Relaxed crystal structures

AlGeTe (P-3m1), relaxed in r2SCAN+rVV10:
{"group": "P-3m1", "cell": {"a": 4.057, "c": 23.679}, "sites": [["Te", "2d", "1/3", "2/3", 0.0759], ["Al", "2c", 0, 0, 0.1292], ["Ge", "2c", 0, 0, 0.2327], ["Ge", "2d", "2/3", "1/3", 0.2674], ["Al", "2d", "2/3", "1/3", 0.3709], ["Te", "2d", "1/3", "2/3", 0.4242]]}

GaGeTe (P-3m1), relaxed in r2SCAN+rVV10:
{"group": "P-3m1", "cell": {"a": 4.052, "c": 23.393}, "sites": [["Te", "2d", "1/3", "2/3", 0.0756], ["Ga", "2c", 0, 0, 0.1293], ["Ge", "2c", 0, 0, 0.233], ["Ge", "2d", "2/3", "1/3", 0.2671], ["Ga", "2d", "2/3", "1/3", 0.3708], ["Te", "2d", "1/3", "2/3", 0.4246]]}

GeN (P-3m1), relaxed in r2SCAN+rVV10:
{"group": "P-3m1", "cell": {"a": 3.056, "c": 6.696}, "sites": [["Ge", "2c", 0, 0, 0.1875], ["N", "2d", "1/3", "2/3", 0.2807]]}
